Relaxed structures from a DFT study of Se on Mo's site in free-standing monolayer MoSSe (Janus 2H)

They can include metastable forms and reference structures, such as a clean host or a free molecule. Learned potentials proposed many of the starting structures, and made any amorphous part.

A slab (Mo35S36Se37), relaxed in rev-vdW-DF2:
108
Lattice="19.416 0 0 -9.708 16.8147 0 0 0 19" pbc="T T F"
Se 6.472 1.874 7.829
Se 9.711 1.873 7.814
Se 12.947 1.869 7.822
Se -1.631 4.722 7.833
Se 1.63 4.703 7.835
Se 4.858 4.669 7.83
Se 8.093 4.673 7.816
Se 11.327 4.672 7.815
Se 14.559 4.666 7.828
Se -3.243 7.484 7.809
Se 0.001 7.489 7.812
Se 3.24 7.479 7.813
Se 6.477 7.474 7.815
Se 9.709 7.474 7.816
Se 12.94 7.471 7.815
Se -4.848 10.264 7.809
Se -1.618 10.276 7.803
Se 1.615 10.276 7.802
Se 4.847 10.269 7.806
Se 8.091 10.278 7.824
Se 11.32 10.275 7.828
Se -6.435 13.041 7.833
Se -3.222 13.071 7.812
Se -0.001 13.075 7.802
Se 3.223 13.071 7.804
Se 6.448 13.056 7.824
Se -4.82 15.874 7.834
Se -1.611 15.881 7.812
Se 1.609 15.878 7.805
Se 4.822 15.87 7.822
Se 3.225 1.862 7.874
Se 16.191 1.855 7.871
Se -0.04 2.017 7.862
Se 9.701 13.093 7.871
Se -7.981 15.771 7.864
Se 8.01 15.834 7.853
Mo 6.5 -0.001 9.536
Mo 4.87 2.812 9.55
Mo 8.097 2.806 9.525
Mo 11.325 2.805 9.523
Mo 14.553 2.801 9.543
Mo -3.251 5.642 9.533
Mo 0.005 5.646 9.537
Mo 3.249 5.63 9.537
Mo 6.479 5.609 9.526
Mo 9.71 5.606 9.522
Mo 12.941 5.608 9.525
Mo -4.853 8.408 9.521
Mo -1.621 8.418 9.517
Mo 1.619 8.419 9.518
Mo 4.852 8.408 9.52
Mo 8.092 8.405 9.525
Mo 11.327 8.403 9.526
Mo -6.447 11.179 9.533
Mo -3.228 11.202 9.517
Mo -0.002 11.209 9.511
Mo 3.225 11.203 9.514
Mo 6.449 11.182 9.528
Mo 9.702 11.202 9.544
Mo -4.816 13.996 9.537
Mo -1.607 14.007 9.517
Mo 1.607 14.006 9.513
Mo 4.818 13.992 9.523
Mo 0 16.813 9.519
Mo 3.2 16.809 9.527
Mo -1.669 2.906 9.584
Mo 1.631 2.9 9.587
Mo -8.027 13.916 9.585
Mo 8.024 13.99 9.558
Mo -6.379 16.777 9.586
Mo 6.419 16.768 9.557
Se 0.617 0.356 9.68
S 7.997 15.828 11.036
S 3.269 1.887 11.104
S 6.496 1.874 11.07
S 9.713 1.867 11.055
S 12.927 1.865 11.064
S 16.165 1.865 11.078
S 4.871 4.688 11.07
S 8.098 4.675 11.058
S 11.324 4.673 11.057
S 14.552 4.682 11.064
S -1.64 4.77 11.088
S 1.637 4.756 11.097
S -3.242 7.5 11.062
S 0 7.511 11.063
S 3.239 7.498 11.061
S 6.474 7.477 11.056
S 9.709 7.47 11.058
S 12.944 7.473 11.058
S -4.834 10.257 11.063
S -1.613 10.279 11.052
S 1.611 10.281 11.051
S 4.833 10.265 11.059
S 8.078 10.263 11.065
S 11.332 10.261 11.065
S -6.397 13.01 11.088
S 6.413 13.03 11.073
S -3.203 13.06 11.062
S 0.001 13.07 11.051
S 3.208 13.062 11.056
S 9.698 13.066 11.08
S -4.77 15.854 11.096
S -1.595 15.872 11.06
S 1.598 15.868 11.057
S 4.782 15.855 11.073
S -0.05 2.115 11.198
S -7.901 15.715 11.198

A slab (Mo35S36Se37, charge -1, net moment 1 μB), relaxed in rev-vdW-DF2:
108
Lattice="19.416 0 0 -9.708 16.8147 0 0 0 19" pbc="T T F"
Se 6.466 1.87 7.829
Se 9.71 1.871 7.815
Se 12.951 1.868 7.822
Se -0.036 1.994 7.834
Se -1.625 4.713 7.822
Se 1.623 4.696 7.835
Se 4.852 4.666 7.83
Se 8.091 4.672 7.817
Se 11.329 4.671 7.817
Se 14.565 4.665 7.826
Se -3.24 7.482 7.809
Se 0 7.488 7.81
Se 3.238 7.477 7.812
Se 6.475 7.473 7.816
Se 9.71 7.476 7.817
Se 12.943 7.472 7.815
Se -4.849 10.268 7.809
Se -1.617 10.276 7.801
Se 1.615 10.276 7.801
Se 4.848 10.272 7.805
Se 8.092 10.281 7.822
Se 11.323 10.28 7.826
Se -6.441 13.051 7.823
Se -3.224 13.071 7.81
Se -0.001 13.075 7.8
Se 3.225 13.072 7.803
Se 6.455 13.066 7.821
Se -8.001 15.787 7.836
Se 8.018 15.839 7.831
Se -4.83 15.872 7.834
Se -1.614 15.88 7.811
Se 1.611 15.877 7.805
Se 4.834 15.87 7.819
Se 3.213 1.855 7.872
Se 16.194 1.85 7.866
Se 9.7 13.097 7.865
Mo 4.862 2.808 9.547
Mo 8.094 2.804 9.525
Mo 11.325 2.803 9.522
Mo 14.556 2.802 9.54
Mo -3.24 5.639 9.53
Mo 0.001 5.646 9.534
Mo 3.244 5.628 9.535
Mo 6.475 5.607 9.525
Mo 9.71 5.606 9.522
Mo 12.945 5.608 9.524
Mo -4.85 8.41 9.519
Mo -1.619 8.42 9.515
Mo 1.617 8.42 9.516
Mo 4.85 8.409 9.518
Mo 8.09 8.406 9.523
Mo 11.33 8.406 9.524
Mo -6.444 11.189 9.53
Mo -3.226 11.202 9.515
Mo -0.002 11.209 9.508
Mo 3.223 11.203 9.512
Mo 6.447 11.189 9.525
Mo 9.705 11.203 9.54
Mo -4.819 13.994 9.534
Mo -1.608 14.006 9.515
Mo 1.606 14.005 9.511
Mo 4.82 13.993 9.521
Mo -3.212 16.81 9.534
Mo -0.001 16.811 9.517
Mo 3.205 16.804 9.524
Mo -1.666 2.911 9.575
Mo 1.619 2.89 9.579
Mo -8.024 13.916 9.575
Mo 8.034 13.984 9.552
Mo -6.394 16.772 9.578
Mo 6.42 16.776 9.552
Se 0.577 0.334 9.7
S 1.61 10.282 11.049
S 0.001 13.069 11.049
S 3.256 1.88 11.095
S 6.489 1.87 11.067
S 9.712 1.865 11.053
S 12.932 1.862 11.059
S 16.167 1.858 11.069
S 1.629 4.747 11.09
S 4.864 4.684 11.068
S 8.096 4.674 11.057
S 11.327 4.672 11.055
S 14.56 4.682 11.06
S -1.635 4.765 11.095
S -3.237 7.499 11.059
S -0.001 7.511 11.06
S 3.236 7.497 11.058
S 6.471 7.478 11.054
S 9.71 7.473 11.055
S 12.948 7.475 11.055
S -4.833 10.262 11.059
S -1.612 10.28 11.05
S 4.833 10.268 11.056
S 8.079 10.268 11.06
S 11.335 10.267 11.061
S -6.401 13.018 11.094
S 6.419 13.039 11.069
S -3.205 13.06 11.06
S 3.209 13.063 11.053
S 9.693 13.07 11.071
S 7.998 15.828 11.054
S -4.782 15.852 11.089
S -1.598 15.869 11.057
S 1.601 15.866 11.055
S 4.793 15.854 11.069
S -0.051 2.097 11.2
S -7.919 15.723 11.198

A slab (Mo35S36Se37, charge -2), relaxed in rev-vdW-DF2:
108
Lattice="19.416 0 0 -9.708 16.8147 0 0 0 19" pbc="T T F"
Se 6.458 1.865 7.831
Se 9.707 1.868 7.814
Se 12.954 1.866 7.817
Se -0.033 1.964 7.826
Se -1.618 4.701 7.808
Se 1.615 4.684 7.836
Se 4.844 4.66 7.831
Se 8.087 4.669 7.816
Se 11.33 4.67 7.814
Se 14.568 4.665 7.818
Se -3.236 7.48 7.804
Se 0 7.484 7.807
Se 3.235 7.474 7.812
Se 6.471 7.472 7.814
Se 9.709 7.477 7.814
Se 12.946 7.474 7.809
Se -4.848 10.273 7.804
Se -1.616 10.277 7.796
Se 1.616 10.276 7.799
Se 4.85 10.275 7.804
Se 8.093 10.285 7.818
Se 11.324 10.283 7.818
Se -6.447 13.064 7.809
Se -3.227 13.073 7.807
Se -0.001 13.076 7.799
Se 3.227 13.073 7.801
Se 6.463 13.081 7.813
Se -8.024 15.805 7.825
Se 8.029 15.845 7.794
Se -4.844 15.872 7.835
Se -1.618 15.879 7.811
Se 1.616 15.877 7.804
Se 4.851 15.871 7.813
Se 3.197 1.846 7.874
Se 16.199 1.853 7.857
Se 9.704 13.1 7.856
Mo 4.853 2.802 9.547
Mo 8.09 2.801 9.523
Mo 11.325 2.8 9.518
Mo 14.558 2.804 9.533
Mo -3.23 5.637 9.524
Mo -0.005 5.641 9.531
Mo 3.237 5.626 9.535
Mo 6.471 5.605 9.523
Mo 9.709 5.605 9.517
Mo 12.948 5.609 9.517
Mo -4.847 8.411 9.513
Mo -1.618 8.422 9.51
Mo 1.615 8.419 9.514
Mo 4.848 8.41 9.516
Mo 8.088 8.407 9.518
Mo 11.332 8.408 9.517
Mo -6.442 11.199 9.524
Mo -3.224 11.203 9.51
Mo -0.002 11.209 9.505
Mo 3.223 11.205 9.509
Mo 6.448 11.199 9.521
Mo 9.708 11.204 9.533
Mo -4.826 13.99 9.53
Mo -1.61 14.004 9.513
Mo 1.607 14.004 9.509
Mo 4.825 13.996 9.516
Mo 8.05 13.979 9.538
Mo -3.218 16.805 9.535
Mo -0.001 16.809 9.516
Mo 3.215 16.799 9.52
Mo 6.423 16.795 9.538
Mo -1.668 2.917 9.57
Mo 1.608 2.877 9.575
Mo -8.018 13.913 9.57
Mo -6.411 16.769 9.574
Se 0.502 0.289 9.783
S 9.711 1.863 11.049
S 11.33 4.672 11.047
S 6.469 7.478 11.05
S 9.711 7.475 11.048
S 12.951 7.476 11.048
S -1.611 10.28 11.047
S 1.61 10.282 11.046
S 0.001 13.069 11.046
S 3.241 1.871 11.091
S 6.482 1.866 11.065
S 12.936 1.861 11.052
S 16.165 1.856 11.059
S 1.62 4.739 11.085
S 4.858 4.681 11.066
S 8.094 4.673 11.053
S 14.565 4.684 11.052
S -1.635 4.762 11.101
S -3.235 7.498 11.052
S -0.003 7.508 11.056
S 3.233 7.496 11.056
S -4.832 10.265 11.052
S 4.836 10.274 11.051
S 8.079 10.272 11.052
S 11.339 10.271 11.052
S -6.402 13.019 11.099
S -3.207 13.059 11.056
S 3.212 13.065 11.05
S 6.431 13.055 11.062
S 9.69 13.069 11.06
S -4.793 15.848 11.085
S 8.025 15.842 11.058
S -1.6 15.867 11.056
S 1.607 15.866 11.051
S 4.813 15.857 11.062
S -0.064 2.089 11.206
S -7.931 15.716 11.206
